Relaxed crystal structures

Bi2Sn2O7 (Cc), relaxed in r2SCAN:
{"group": "Cc", "cell": {"a": 13.2, "b": 7.563, "c": 13.179, "beta": 110.02}, "sites": [["Bi", "4a", 0, 0.0159, 0], ["Bi", "4a", 0.0426, 0.4739, 0.5024], ["Bi", "4a", 0.0578, 0.2458, 0.7664], ["Bi", "4a", 0.2814, 0.2075, 0.0368], ["Sn", "4a", 0.0278, 0.2474, 0.2673], ["Sn", "4a", 0.2763, 0.4955, 0.2641], ["Sn", "4a", 0.2803, 0.251, 0.5205], ["Sn", "4a", 0.2811, 0.0007, 0.274], ["O", "4a", 0.1068, 0.2453, 0.9463], ["O", "4a", 0.1136, 0.4563, 0.2354], ["O", "4a", 0.1172, 0.2617, 0.432], ["O", "4a", 0.1175, 0.0389, 0.2417], ["O", "4a", 0.234, 0.2527, 0.7969], ["O", "4a", 0.2337, 0.4496, 0.6019], ["O", "4a", 0.2519, 0.045, 0.61], ["O", "4a", 0.3063, 0.2464, 0.2231], ["O", "4a", 0.3131, 0.0405, 0.4368], ["O", "4a", 0.323, 0.4377, 0.4277], ["O", "4a", 0.4397, 0.4476, 0.8131], ["O", "4a", 0.4408, 0.2738, 0.6073], ["O", "4a", 0.4425, 0.0571, 0.8162], ["O", "4a", 0.4776, 0.2552, 0.0673]]}
